Relaxed structures from a DFT study of these cases:
- an O vacancy with 2 N in place of 2 O beside it near the interface of amorphous SiO2 on amorphous InGaZnO4 (model 2)
- an O vacancy near the interface of amorphous SiO2 on amorphous InGaZnO4 (model 2)

They can include metastable forms and reference structures, such as a clean host or a free molecule. Learned potentials proposed many of the starting structures, and made any amorphous part.

A periodic cell (Ga20In20N2O147Si35Zn20, charge +4), relaxed in r2SCAN:
244
Lattice="11 0 0 0 11 0 0 0 26.7144" pbc="T T T"
O 4.671 3.105 0.077
O 1.149 6.9 0.142
Zn 8.881 1.301 0.188
O 3.642 8.959 0.168
O 6.873 1.37 0.32
In 10.763 9.005 0.306
Zn 10.86 3.406 0.613
O 7.205 3.861 0.59
O 6.636 6.816 0.659
O 6.633 9.464 0.701
O 9.53 10.616 0.932
Ga 2.625 10.294 0.964
Zn 2.661 7.577 1.209
Zn 5.765 0.141 1.258
Zn 2.933 2.063 1.678
Zn 0.106 6.026 1.681
O 3.822 6.235 1.701
O 3.896 0.255 1.831
O 9.573 2.443 1.823
O 9.181 5.513 1.84
O 1.47 9.116 1.871
O 1.034 4.251 1.988
O 9.722 8.091 2.021
In 8.16 9.61 2.218
Zn 10.371 0.676 2.38
In 5.672 6.66 2.459
O 1.24 1.237 2.584
In 8.209 3.733 2.75
O 3.599 3.229 2.969
In 2.842 5.141 3.131
Ga 8.704 6.825 3.113
O 6.315 10.743 3.22
O 1.153 6.707 3.344
O 7.203 8.011 3.258
O 7.002 5.356 3.44
O 6.808 2.444 3.592
O 8.977 10.963 3.622
In 0.588 3.003 3.677
Ga 1.471 8.51 3.71
O 3.346 8.817 3.931
Ga 4.631 10.285 3.853
Zn 4.946 2.561 4.136
Zn 1.978 0.614 4.324
O 4.625 6.369 4.338
Ga 7.46 0.963 4.445
O 9.923 4.004 4.361
O 3.87 0.765 4.657
O 0.847 9.94 4.749
O 9.357 6.837 4.835
O 1.888 4.438 4.926
Ga 6.116 5.33 5.132
Zn 7.101 8.654 5.109
In 0.14 5.712 5.165
O 0.756 1.714 5.342
Ga 4.237 7.873 5.386
Zn 9.903 10.798 5.439
O 5.284 9.423 5.472
O 4.83 3.959 5.631
O 8.829 1.422 5.705
O 6.308 1.234 6.13
O 7.552 4.502 6.077
O 6.757 6.924 6.065
N 1.118 7.417 6.088
O 8.322 9.669 6.127
Ga 3.077 3.982 6.335
In 9.368 3.285 6.421
Ga 8.509 6.226 6.49
Ga 1.265 9.828 6.579
In 4.551 0.364 6.713
O 10.066 5.231 6.949
O 2.915 2.233 6.973
O 4.163 7.093 7.018
Zn 6.354 3.267 7.12
N 0.914 8.05 7.132
O 0.04 0.01 7.243
O 2.948 10.089 7.188
Ga 1.07 1.703 7.252
Zn 7.84 0.773 7.361
O 2.278 4.928 7.769
Ga 8.044 9.029 7.845
O 10.908 2.932 7.905
Zn 5.978 6.957 7.96
O 8.857 7.387 7.998
O 8.01 2.614 8.065
Ga 3.235 6.342 8.379
O 5.083 3.702 8.454
Zn 0.344 4.712 8.566
O 6.397 8.695 8.66
O 8.435 10.579 8.734
O 4.621 0.639 8.84
Zn 3.633 2.449 8.819
O 7.105 5.564 8.829
O 1.673 1.188 9.125
Zn 10.284 10.746 9.146
Ga 0.673 7.781 9.188
In 2.927 10.416 9.264
O 2.498 7.601 9.527
Ga 8.76 6.106 9.577
O 10.731 6.311 9.593
O 4.55 6.184 9.686
Ga 8.568 2.76 9.779
Ga 5.752 4.722 9.81
O 0.74 9.566 9.839
O 9.841 1.42 10.246
O 9.206 4.376 10.308
Ga 0.621 1.966 10.444
O 3.821 2.74 10.704
O 1.028 3.751 10.69
In 6.895 8.757 10.673
O 7.288 2.112 10.984
In 5.128 1.141 11.093
O 8.037 6.957 11.118
Ga 3.725 7.079 11.168
O 8.962 9.459 11.235
O 3.506 10.571 11.26
O 6.367 10.548 11.508
Ga 2.693 3.849 11.574
O 5.953 4.615 11.609
In 8.331 0.373 11.693
Zn 10.507 4.648 11.766
O 5.34 7.835 11.932
In 1.488 10.076 11.885
O 0.846 1.069 12.049
O 3.027 5.615 12.109
O 2.694 8.232 12.284
O 10.836 6.367 12.475
In 9.542 7.926 12.479
Zn 6.877 3.18 12.633
In 6.721 6.155 12.735
O 5.51 1.918 13.127
In 4.261 9.456 13.116
Zn 1.439 6.987 13.172
O 2.479 3.369 13.319
O 0.261 8.993 13.323
O 10.346 3.563 13.484
O 8.792 0.648 13.639
O 7.9 4.469 13.637
In 0.834 2.096 13.862
O 8.117 7.223 13.873
O 2.28 10.453 13.902
In 3.38 4.97 14.226
O 5.183 6.117 14.298
O 5.405 10.551 14.314
Si 5.321 1.133 14.562
Si 9.193 4.043 14.56
Si 0.963 9.825 14.588
O 8.913 9.279 14.942
Si 9.256 10.861 14.944
O 10.92 0.02 14.98
O 2.064 6.439 15.011
O 3.87 1.549 15.16
Si 8.05 7.969 15.325
O 3.904 8.166 15.404
O 8.772 2.804 15.486
O 6.412 1.675 15.634
O 9.741 5.145 15.638
Si 5.189 7.153 15.584
O 6.463 8.112 15.622
O 1.434 2.556 15.707
O 1.295 8.835 15.803
Si 2.426 7.699 16.009
Si 2.956 2.423 16.134
O 3.714 3.973 16.142
O 8.633 0.393 16.321
Si 7.854 1.804 16.35
O 8.674 7.235 16.598
O 4.971 6.19 16.856
Si 9.288 5.805 17.068
Si 4.543 4.72 17.393
O 3.005 1.9 17.636
O 2.585 7.458 17.574
O 5.821 3.871 17.778
O 8.182 4.91 17.829
O 7.795 2.283 17.884
O 10.444 6.117 18.151
Si 7.291 3.709 18.441
O 0.646 0.71 18.455
O 3.563 4.801 18.643
Si 1.923 1.699 18.81
Si 2.55 7.847 19.16
O 1.321 3.115 19.289
O 9.812 9.702 19.346
O 2.94 9.389 19.418
Si 10.806 10.972 19.642
Si 10.803 6.473 19.704
O 1.092 7.44 19.691
O 2.847 1.012 19.952
O 3.613 6.986 20.007
O 7.242 3.698 20.051
Si 3.743 5.391 20.154
O 9.887 1.048 20.461
O 0.072 5.081 20.512
O 9.677 7.345 20.494
Si 2.542 10.528 20.509
Si 1.208 3.93 20.676
O 5.193 5.134 20.746
Si 9.273 8.9 20.69
O 0.947 10.434 20.679
O 2.6 4.684 21.041
O 7.691 8.943 21.105
Si 6.463 4.349 21.317
O 0.968 2.804 21.829
Si 9.392 0.49 21.905
O 9.826 9.877 21.937
O 3.244 10.396 21.937
O 7.427 5.411 22.049
O 7.776 0.431 22.085
O 5.908 3.227 22.352
Si 7.263 9.896 22.37
O 5.677 9.765 22.517
O 10.059 1.419 23.049
Si 4.38 10.544 23.043
Si 0.481 2.177 23.216
O 4.816 1.05 23.423
O 9.57 4.784 23.406
Si 8.251 5.752 23.382
O 8.927 7.242 23.418
Si 5.291 2.567 23.667
O 7.899 9.559 23.852
O 1.391 1.12 24.1
O 3.93 3.303 24.26
O 0.529 3.399 24.285
O 0.809 5.962 24.402
O 3.789 9.829 24.389
Si 10.719 4.76 24.506
Si 8.943 8.482 24.451
O 7.379 5.513 24.703
O 6.389 2.7 24.876
O 3.034 7.284 25.005
O 10.367 8.947 25.029
O 5.553 8.136 25.323
Si 3.992 8.553 25.325
Si 1.92 6.236 25.523
Si 1.154 1.193 25.702
Si 3.407 3.429 25.769
O 8.206 7.961 25.872
O 2.643 4.836 26
O 10.146 4.765 26.056
O 10.734 1.772 26.223
O 2.368 2.22 26.348
O 1.396 10.755 26.434
Si 6.285 2.808 26.488
Si 6.693 8.162 26.451
In 8.19 5.541 26.552

A periodic cell (Ga20In20N2O147Si35Zn20, charge +3, net moment 1 μB), relaxed in r2SCAN:
244
Lattice="11 0 0 0 11 0 0 0 26.7144" pbc="T T T"
O 4.606 3.158 0.036
Zn 8.8 1.383 0.147
O 1.201 6.936 0.078
O 3.6 8.957 0.085
In 10.669 9.151 0.192
O 6.796 1.413 0.316
Zn 10.847 3.398 0.599
O 7.143 3.902 0.587
O 6.69 6.87 0.662
O 6.583 9.503 0.66
Ga 2.58 10.318 0.824
O 9.435 10.721 0.895
Zn 5.677 0.148 1.213
Zn 2.728 7.588 1.189
Zn 0.149 5.984 1.496
O 3.817 0.395 1.554
Zn 2.883 2.106 1.591
O 3.881 6.166 1.568
O 9.495 2.496 1.745
O 1.282 9.252 1.655
O 9.195 5.53 1.786
O 9.612 8.201 1.844
O 1.057 4.241 1.948
In 8.084 9.709 2.211
Zn 10.309 0.756 2.351
In 5.63 6.742 2.448
O 1.19 1.253 2.564
In 8.177 3.746 2.766
Ga 8.718 6.945 2.907
O 3.549 3.169 2.975
In 2.943 5.125 3.066
O 1.243 6.797 3.1
O 7.175 8.022 3.218
O 3.404 8.851 3.171
O 6.251 10.7 3.205
O 6.895 5.323 3.401
Ga 1.55 8.63 3.405
O 8.976 0.018 3.626
O 6.81 2.415 3.644
In 0.716 3.002 3.705
Ga 4.572 10.15 3.812
Zn 4.93 2.523 4.127
Zn 1.952 0.535 4.276
O 10.012 4.027 4.293
O 4.482 6.342 4.291
Ga 7.421 0.902 4.506
O 3.849 0.692 4.569
O 9.468 6.903 4.573
O 0.98 9.795 4.718
In 0.316 5.865 4.85
O 1.942 4.44 4.892
Ga 6.043 5.303 5.077
Zn 6.821 8.66 5.07
O 0.703 1.601 5.327
O 4.93 9.142 5.372
Ga 3.836 7.625 5.52
Zn 9.914 10.885 5.459
O 4.832 3.971 5.604
O 8.807 1.48 5.745
N 1.816 7.239 5.853
O 8.172 9.714 5.91
O 7.706 4.55 6.014
O 6.769 6.873 5.968
O 6.306 0.905 6.098
Ga 8.559 6.3 6.106
In 9.513 3.339 6.312
Ga 3.122 4.084 6.392
Ga 1.282 9.618 6.597
In 4.422 0.51 6.701
O 10.266 5.471 6.65
O 2.931 2.277 6.886
N 1.268 7.773 6.999
O 4.338 6.808 7.097
Ga 1.099 1.607 7.224
O 2.89 10.201 7.186
O 0.068 10.85 7.222
Zn 7.791 0.907 7.387
Zn 6.702 3.842 7.513
O 9.03 7.553 7.547
Ga 8.055 9.131 7.639
O 10.988 2.98 7.753
Ga 10.746 6.907 7.792
O 2.324 5.018 7.876
Zn 6.094 6.801 7.939
O 8.17 2.699 8.124
O 5.129 3.564 8.439
Ga 3.199 6.569 8.491
O 6.582 8.536 8.596
O 8.503 10.587 8.642
Zn 3.57 2.386 8.828
Zn 0.662 4.428 8.838
O 4.575 0.599 8.895
O 7.107 5.407 8.911
O 1.779 1.37 9.07
O 10.517 6.004 9.345
In 2.928 10.195 9.32
Zn 10.327 10.537 9.262
O 3.032 8.039 9.627
Ga 8.695 5.697 9.846
O 4.377 5.969 9.834
Ga 8.624 2.617 9.868
Ga 5.407 4.466 10.01
O 0.931 9.917 10.073
O 9.887 1.318 10.289
Ga 0.675 1.862 10.46
In 7.043 8.643 10.59
O 4.01 3.024 10.678
O 1.062 3.719 10.706
O 9.159 4.137 10.713
In 5.18 1.139 10.999
O 7.276 1.953 10.986
O 8.136 6.861 11.173
Ga 3.778 7.189 11.202
O 9.022 9.396 11.203
O 3.617 10.719 11.352
O 6.368 10.393 11.526
Ga 2.722 3.959 11.593
In 8.35 0.267 11.747
O 6.102 4.542 11.684
O 5.509 7.751 11.881
Zn 10.605 4.534 12.01
In 1.64 10.163 12.033
O 0.915 1.15 12.091
O 2.999 5.731 12.174
O 0.001 6.349 12.412
In 9.672 7.873 12.455
O 2.91 8.382 12.48
Zn 6.96 3.084 12.691
In 6.784 6.085 12.811
In 4.709 9.546 12.857
O 5.525 1.853 13.074
Zn 1.544 7.115 13.187
O 2.541 3.419 13.316
O 0.312 9.006 13.411
O 10.445 3.43 13.629
O 8.619 0.553 13.711
O 7.97 4.339 13.749
O 8.239 7.133 13.87
In 1.06 1.977 13.959
O 2.016 10.837 14.076
In 3.344 5.043 14.273
O 5.179 6.142 14.322
O 5.373 10.582 14.424
Si 5.306 1.176 14.557
Si 9.268 3.907 14.669
Si 0.855 9.922 14.706
O 8.933 9.194 14.99
Si 9.109 10.798 15.03
O 3.87 1.657 15.141
O 2.059 6.52 15.066
O 10.732 0.007 15.168
Si 8.082 7.878 15.316
O 6.5 8.119 15.522
O 3.936 8.207 15.514
O 6.377 1.822 15.602
O 8.862 2.676 15.621
Si 5.2 7.195 15.597
O 9.802 5.056 15.705
O 1.504 2.718 15.769
O 1.341 8.934 15.873
Si 2.449 7.775 16.061
Si 3.023 2.524 16.179
O 3.798 4.053 16.176
O 8.364 0.269 16.37
Si 7.78 1.77 16.402
O 8.605 7.113 16.613
O 5.077 6.256 16.902
Si 9.334 5.746 17.105
Si 4.609 4.802 17.429
O 2.582 7.493 17.628
O 3.083 1.945 17.66
O 5.867 3.943 17.849
O 7.714 2.223 17.944
O 8.31 4.813 17.926
O 10.495 6.183 18.137
O 0.673 0.777 18.412
Si 7.321 3.681 18.504
O 3.584 4.883 18.643
Si 1.947 1.764 18.79
O 1.339 3.191 19.234
Si 2.561 7.902 19.201
O 9.824 9.756 19.268
O 2.95 9.447 19.451
Si 10.803 0.035 19.578
Si 10.816 6.538 19.697
O 1.102 7.506 19.743
O 2.832 1.08 19.962
O 7.267 3.682 20.11
O 3.622 7.043 20.056
Si 3.748 5.444 20.163
O 9.859 1.11 20.369
O 9.662 7.408 20.446
O 0.066 5.137 20.493
Si 2.517 10.598 20.515
Si 1.204 3.987 20.633
Si 9.256 8.966 20.61
O 0.919 10.502 20.641
O 5.198 5.15 20.735
O 2.594 4.729 21.029
O 7.667 9.009 20.987
Si 6.462 4.376 21.331
Si 9.343 0.564 21.812
O 0.934 2.842 21.75
O 9.782 9.953 21.858
O 7.726 0.494 21.966
O 7.398 5.47 22.042
O 3.174 10.482 21.961
Si 7.217 9.956 22.249
O 5.909 3.255 22.357
O 5.628 9.818 22.361
O 9.99 1.507 22.956
Si 4.374 10.584 23.003
Si 0.425 2.24 23.139
O 4.85 1.067 23.415
O 9.539 4.852 23.39
Si 8.227 5.823 23.367
O 8.886 7.315 23.354
Si 5.286 2.593 23.663
O 7.826 9.622 23.738
O 1.328 1.173 24
O 3.906 3.317 24.204
O 0.499 3.46 24.204
O 0.78 6.025 24.348
O 3.836 9.845 24.346
Si 8.882 8.572 24.369
Si 10.702 4.818 24.475
O 7.365 5.585 24.693
O 6.366 2.755 24.877
O 3.037 7.305 24.876
O 10.305 9.076 24.913
O 5.546 8.111 25.299
Si 3.995 8.551 25.263
Si 1.921 6.288 25.446
Si 1.097 1.251 25.605
Si 3.363 3.466 25.704
O 8.182 8.062 25.797
O 2.623 4.88 25.905
O 10.154 4.807 26.034
O 10.678 1.823 26.139
O 2.295 2.287 26.252
O 1.357 10.806 26.282
Si 6.689 8.196 26.426
Si 6.222 2.85 26.491
In 8.171 5.543 26.54

A periodic cell (Ga20In20N2O147Si35Zn20, charge +3, net moment 1 μB), relaxed in r2SCAN:
244
Lattice="11 0 0 0 11 0 0 0 26.7144" pbc="T T T"
O 4.65 3.065 0.059
O 1.199 6.861 0.109
O 3.71 8.908 0.086
Zn 8.866 1.243 0.155
In 10.779 9.013 0.244
O 6.853 1.319 0.285
Zn 10.871 3.333 0.635
O 7.164 3.826 0.617
O 6.679 6.769 0.634
O 6.646 9.409 0.674
Ga 2.687 10.291 0.769
O 9.536 10.576 0.931
Zn 2.766 7.516 1.109
Zn 5.758 0.086 1.253
O 3.873 0.327 1.614
Zn 2.897 2.05 1.673
O 9.508 2.38 1.723
Zn 0.163 5.976 1.659
O 3.878 6.169 1.681
O 1.538 9.104 1.685
O 9.216 5.452 1.841
O 1.062 4.227 1.986
O 9.823 8.055 2.005
In 8.169 9.545 2.206
Zn 10.325 0.688 2.417
In 5.745 6.547 2.451
O 1.197 1.248 2.571
In 8.243 3.625 2.819
O 3.518 3.159 3.053
Ga 8.839 6.788 3.091
In 2.918 5.133 3.183
O 7.292 7.885 3.237
O 6.292 10.599 3.164
O 1.22 6.723 3.368
O 6.976 5.199 3.456
Ga 1.524 8.55 3.458
O 6.804 2.309 3.614
O 8.961 10.884 3.631
In 0.698 3.03 3.749
O 3.367 8.711 3.875
Ga 4.696 10.121 3.942
Zn 4.943 2.46 4.146
Zn 1.96 0.51 4.265
O 9.887 3.823 4.301
O 4.624 6.256 4.311
Ga 7.439 0.826 4.49
O 3.861 0.625 4.59
O 0.857 9.806 4.621
O 9.447 6.712 4.817
O 1.918 4.486 5.004
Ga 6.137 5.191 5.144
Zn 7.101 8.481 5.116
O 0.774 1.612 5.32
In 0.372 5.969 5.317
Ga 4.188 7.715 5.394
O 5.295 9.195 5.47
Zn 9.867 10.654 5.491
O 4.864 3.87 5.62
O 8.809 1.277 5.768
O 6.309 0.787 6.06
O 7.675 4.432 6.089
O 6.765 6.764 6.084
O 8.449 9.366 6.079
In 9.476 3.155 6.319
Ga 3.166 3.901 6.386
Ga 8.594 6.121 6.438
Ga 1.237 9.457 6.454
N 1.053 7.593 6.587
In 4.441 0.344 6.727
O 2.976 2.094 6.886
O 10.227 5.135 6.909
O 4.121 6.927 7.026
Ga 1.141 1.486 7.199
O 2.854 9.986 7.161
O 0.131 10.753 7.191
Zn 7.717 0.791 7.416
Zn 6.65 3.766 7.589
O 10.941 2.716 7.813
Ga 8.078 8.918 7.82
O 2.388 4.689 7.882
N 1.181 7.219 7.867
Zn 5.893 6.864 7.984
O 8.84 7.206 7.986
O 8.11 2.595 8.096
Zn 0.447 4.489 8.421
Ga 2.959 6.438 8.363
O 5.064 3.6 8.528
O 8.446 10.509 8.649
O 6.444 8.579 8.655
Zn 3.581 2.365 8.826
O 4.561 0.541 8.856
O 6.966 5.434 8.932
O 1.782 1.203 9.108
Zn 10.266 10.788 9.077
In 2.941 10.244 9.299
Ga 0.708 8.01 9.519
Ga 8.685 6.195 9.608
O 4.29 6.13 9.703
Ga 8.726 2.857 9.781
O 2.663 8.002 9.757
Ga 5.479 4.698 9.943
O 9.512 4.524 10.024
O 0.744 9.821 9.98
O 9.923 1.444 10.208
O 10.401 7.081 10.294
Ga 0.705 1.966 10.412
O 1.05 3.8 10.621
O 3.838 2.841 10.716
In 6.847 8.867 10.682
O 7.509 2.33 11.062
O 7.849 6.969 11.102
In 4.992 1.162 11.174
Ga 3.674 7.199 11.212
O 8.863 9.514 11.272
O 3.493 10.605 11.36
O 6.412 10.743 11.352
Ga 2.68 3.941 11.571
In 8.361 0.473 11.696
O 5.797 4.696 11.73
Zn 10.583 4.727 11.746
O 5.275 7.957 11.948
In 1.477 10.179 11.974
O 0.895 1.186 12.073
O 2.945 5.706 12.129
In 9.586 7.847 12.253
O 2.621 8.268 12.459
Zn 6.877 3.29 12.645
In 6.656 6.269 12.759
O 10.728 6.238 12.863
O 5.535 1.991 13.132
O 2.461 3.439 13.314
Zn 1.348 7.035 13.27
O 0.185 9.064 13.339
In 4.154 9.478 13.259
O 10.286 3.536 13.438
O 7.903 4.607 13.625
O 8.724 0.654 13.677
O 8.086 7.397 13.787
In 0.823 2.164 13.894
O 2.223 10.521 14
In 3.359 5.045 14.215
O 5.138 6.213 14.325
O 5.411 10.621 14.281
Si 9.185 4.112 14.524
Si 5.321 1.197 14.554
Si 0.885 9.859 14.623
O 10.887 0.091 15.016
Si 9.225 10.905 14.984
O 3.851 1.613 15.114
O 2.07 6.469 15.093
O 8.94 9.329 15.107
Si 8.042 8.018 15.286
O 3.875 8.26 15.448
O 8.677 2.901 15.454
O 9.806 5.141 15.637
Si 5.169 7.243 15.609
O 6.451 8.186 15.612
O 6.363 1.72 15.676
O 1.448 2.659 15.726
O 1.236 8.855 15.829
Si 2.397 7.753 16.049
Si 2.976 2.492 16.118
O 3.755 4.029 16.138
O 8.625 0.491 16.35
Si 7.822 1.88 16.349
O 8.603 7.184 16.533
O 4.95 6.285 16.883
Si 9.327 5.829 17.037
Si 4.564 4.794 17.387
O 3.041 1.927 17.607
O 2.579 7.526 17.612
O 5.877 4 17.764
O 7.781 2.337 17.892
O 8.293 4.931 17.893
O 10.499 6.228 18.085
O 0.673 0.739 18.42
Si 7.326 3.772 18.452
O 3.587 4.83 18.645
Si 1.946 1.734 18.769
O 1.335 3.151 19.232
Si 2.565 7.886 19.197
O 9.852 9.719 19.295
O 2.957 9.427 19.456
Si 10.817 0.009 19.6
Si 10.816 6.513 19.659
O 1.113 7.469 19.74
O 2.863 1.061 19.926
O 3.636 7.014 20.021
O 7.238 3.735 20.06
Si 3.741 5.415 20.159
O 9.863 1.069 20.399
O 0.046 5.097 20.437
O 9.674 7.367 20.445
Si 2.547 10.591 20.51
Si 1.19 3.958 20.622
Si 9.284 8.924 20.631
O 0.95 10.508 20.668
O 5.167 5.13 20.794
O 2.567 4.723 21.017
O 7.699 8.963 21.031
Si 6.455 4.353 21.335
Si 9.377 0.511 21.848
O 0.939 2.821 21.76
O 9.823 9.901 21.881
O 3.242 10.479 21.941
O 7.764 0.437 22.038
O 7.407 5.415 22.077
O 5.928 3.197 22.346
Si 7.268 9.893 22.31
O 5.679 9.753 22.429
O 10.038 1.447 22.987
Si 4.412 10.537 23.017
Si 0.471 2.186 23.151
O 9.57 4.77 23.403
Si 8.258 5.747 23.394
O 8.935 7.235 23.388
O 4.886 1.013 23.456
Si 5.322 2.547 23.672
O 7.898 9.545 23.79
O 1.378 1.113 24.011
O 3.942 3.266 24.23
O 0.546 3.392 24.232
O 3.834 9.763 24.33
O 0.808 5.947 24.377
Si 8.948 8.481 24.414
Si 10.725 4.737 24.499
O 7.411 5.516 24.729
O 6.407 2.715 24.88
O 3.071 7.227 24.942
O 10.377 8.963 24.965
O 5.609 8.062 25.266
Si 4.053 8.481 25.251
Si 1.94 6.199 25.481
Si 1.136 1.18 25.618
Si 3.402 3.386 25.736
O 8.243 7.97 25.845
O 2.656 4.803 25.953
O 10.176 4.717 26.052
O 10.719 1.739 26.155
O 2.339 2.199 26.278
O 1.395 10.721 26.3
Si 6.728 8.112 26.424
Si 6.272 2.771 26.498
In 8.215 5.452 26.581

A periodic cell (Ga20In20N2O147Si35Zn20, charge +2), relaxed in r2SCAN:
244
Lattice="11 0 0 0 11 0 0 0 26.7144" pbc="T T T"
O 4.596 3.185 0.038
O 1.218 6.978 0.116
O 3.582 8.986 0.097
Zn 8.779 1.406 0.161
In 10.663 9.185 0.185
O 6.769 1.417 0.313
Zn 10.843 3.419 0.615
O 7.131 3.908 0.59
O 6.694 6.876 0.659
O 6.562 9.509 0.676
Ga 2.562 10.356 0.825
O 9.421 10.74 0.891
Zn 5.661 0.165 1.249
Zn 2.74 7.647 1.278
O 3.796 0.456 1.512
Zn 0.16 6.024 1.535
Zn 2.84 2.142 1.624
O 3.898 6.199 1.577
O 9.477 2.511 1.724
O 1.236 9.329 1.65
O 9.203 5.542 1.8
O 9.625 8.218 1.843
O 1.061 4.277 1.952
In 8.074 9.712 2.211
Zn 10.299 0.782 2.362
In 5.666 6.715 2.462
O 1.165 1.331 2.583
In 8.212 3.738 2.841
Ga 8.77 6.96 2.928
O 3.562 3.202 2.984
In 2.964 5.156 3.078
O 1.258 6.87 3.097
O 3.333 8.921 3.139
O 7.207 8.003 3.225
O 6.224 10.68 3.209
O 6.893 5.293 3.429
Ga 1.477 8.726 3.415
O 8.956 0.024 3.61
O 6.819 2.39 3.667
In 0.687 3.091 3.734
Ga 4.551 10.137 3.838
Zn 4.939 2.525 4.122
Zn 1.93 0.6 4.303
O 9.914 3.973 4.29
O 4.501 6.352 4.3
Ga 7.433 0.88 4.532
O 3.84 0.7 4.565
O 9.526 6.898 4.588
O 0.846 9.915 4.675
O 1.943 4.522 4.899
In 0.473 6.083 4.977
Ga 6.055 5.301 5.107
Zn 6.809 8.641 5.077
O 0.705 1.691 5.345
O 4.918 9.098 5.359
Zn 9.95 10.819 5.439
O 4.839 3.966 5.605
Ga 3.815 7.587 5.57
O 8.834 1.419 5.771
N 1.846 7.551 5.852
O 8.191 9.676 5.891
O 6.81 6.86 5.982
O 6.314 0.862 6.114
O 7.74 4.548 6.058
Ga 8.617 6.281 6.117
In 9.537 3.301 6.305
Ga 3.138 4.086 6.417
Ga 1.351 9.442 6.539
In 4.412 0.538 6.706
O 10.349 5.472 6.656
O 2.931 2.266 6.887
O 4.332 6.754 7.127
Ga 1.101 1.544 7.22
O 2.866 10.254 7.167
O 0.133 10.755 7.186
Zn 7.801 0.887 7.4
N 1.467 7.687 7.412
Zn 6.705 3.857 7.547
O 9.106 7.547 7.535
Ga 8.107 9.108 7.625
O 10.956 2.897 7.791
O 2.311 4.974 7.853
Zn 6.068 6.817 7.926
Ga 10.803 6.883 7.883
O 8.154 2.691 8.13
O 5.111 3.577 8.433
Ga 3.02 6.722 8.42
O 6.631 8.524 8.583
O 8.539 10.566 8.634
Zn 3.546 2.412 8.829
Zn 0.674 4.385 8.79
O 4.571 0.633 8.902
O 7.041 5.431 8.95
O 1.77 1.357 9.088
Zn 10.387 10.545 9.181
In 2.913 10.242 9.311
O 10.463 5.918 9.38
O 3.232 8.179 9.65
O 4.107 5.9 9.845
Ga 8.618 2.607 9.867
Ga 8.645 5.671 9.878
Ga 5.31 4.525 9.99
O 0.926 9.902 10.092
O 9.875 1.308 10.284
Ga 0.657 1.868 10.466
In 7.034 8.648 10.583
O 3.974 3.04 10.68
O 1.038 3.727 10.708
O 9.082 4.117 10.773
In 5.165 1.17 10.989
O 7.263 1.95 10.983
O 8.118 6.859 11.195
Ga 3.766 7.211 11.19
O 8.988 9.384 11.24
O 3.594 10.784 11.381
O 6.351 10.403 11.507
Ga 2.704 4.015 11.579
In 8.348 0.269 11.738
O 6.035 4.583 11.668
O 5.501 7.75 11.876
Zn 10.589 4.547 11.991
In 1.631 10.179 12.039
O 0.864 1.154 12.101
O 2.962 5.774 12.225
O 10.982 6.355 12.438
In 9.651 7.873 12.477
O 2.9 8.409 12.494
Zn 6.946 3.123 12.635
In 6.751 6.103 12.811
In 4.702 9.578 12.82
O 5.523 1.884 13.072
Zn 1.536 7.135 13.187
O 2.526 3.439 13.302
O 0.294 9.018 13.428
O 10.423 3.451 13.631
O 8.59 0.543 13.713
O 7.939 4.356 13.746
In 1.052 2.005 13.949
O 8.206 7.142 13.891
O 1.988 10.866 14.091
In 3.317 5.061 14.275
O 5.157 6.163 14.341
O 5.353 10.602 14.409
Si 5.294 1.196 14.543
Si 9.24 3.925 14.66
Si 0.832 9.942 14.714
O 8.916 9.199 15.021
Si 9.086 10.804 15.037
O 3.857 1.68 15.13
O 2.036 6.538 15.086
O 10.705 0.018 15.186
Si 8.053 7.889 15.332
O 6.475 8.145 15.546
O 3.913 8.23 15.537
O 6.349 1.833 15.614
O 8.832 2.699 15.621
Si 5.176 7.219 15.608
O 9.772 5.071 15.706
O 1.494 2.742 15.767
O 1.323 8.96 15.889
Si 2.424 7.795 16.07
Si 3.013 2.542 16.172
O 3.787 4.071 16.183
O 8.341 0.286 16.375
Si 7.756 1.786 16.401
O 8.568 7.12 16.633
O 5.059 6.281 16.918
Si 9.315 5.76 17.108
Si 4.598 4.822 17.431
O 2.556 7.509 17.64
O 3.074 1.957 17.654
O 7.694 2.236 17.947
O 5.86 3.969 17.853
O 8.312 4.821 17.95
O 10.483 6.209 18.134
O 0.664 0.797 18.412
Si 7.309 3.694 18.512
O 3.578 4.896 18.652
Si 1.94 1.783 18.784
O 1.335 3.212 19.227
Si 2.544 7.921 19.208
O 9.814 9.778 19.268
O 2.936 9.466 19.458
Si 10.792 0.059 19.578
Si 10.8 6.561 19.694
O 1.085 7.53 19.756
O 2.823 1.099 19.96
O 7.246 3.695 20.119
O 3.606 7.062 20.062
Si 3.739 5.464 20.168
O 9.847 1.136 20.363
O 9.645 7.432 20.444
O 0.053 5.157 20.485
Si 2.505 10.62 20.52
Si 1.192 4.008 20.627
Si 9.243 8.992 20.611
O 0.907 10.528 20.643
O 5.188 5.178 20.747
O 2.58 4.749 21.03
O 7.653 9.039 20.986
Si 6.448 4.394 21.343
O 0.918 2.859 21.737
Si 9.331 0.595 21.809
O 9.77 9.983 21.855
O 7.713 0.526 21.956
O 3.159 10.502 21.966
O 7.39 5.48 22.058
Si 7.204 9.989 22.248
O 5.886 3.274 22.362
O 5.614 9.851 22.356
O 9.975 1.543 22.949
Si 4.359 10.606 23.011
Si 0.413 2.273 23.136
O 8.852 7.355 23.346
O 4.827 1.093 23.414
O 9.549 4.903 23.39
Si 8.221 5.851 23.38
Si 5.266 2.617 23.674
O 7.815 9.663 23.735
O 1.316 1.206 23.99
O 3.89 3.346 24.211
O 0.501 3.502 24.186
O 0.776 6.066 24.384
Si 8.863 8.605 24.372
O 3.831 9.864 24.352
Si 10.703 4.854 24.487
O 7.376 5.606 24.712
O 6.351 2.77 24.88
O 3.03 7.333 24.882
O 10.293 9.101 24.902
O 5.533 8.131 25.311
Si 3.983 8.576 25.283
Si 1.921 6.326 25.484
Si 1.086 1.283 25.6
Si 3.351 3.494 25.716
O 8.168 8.104 25.797
O 2.622 4.912 25.92
O 10.149 4.82 26.038
O 10.666 1.854 26.125
O 2.275 2.323 26.247
O 1.355 10.834 26.258
Si 6.679 8.21 26.437
Si 6.208 2.861 26.499
In 8.172 5.537 26.569
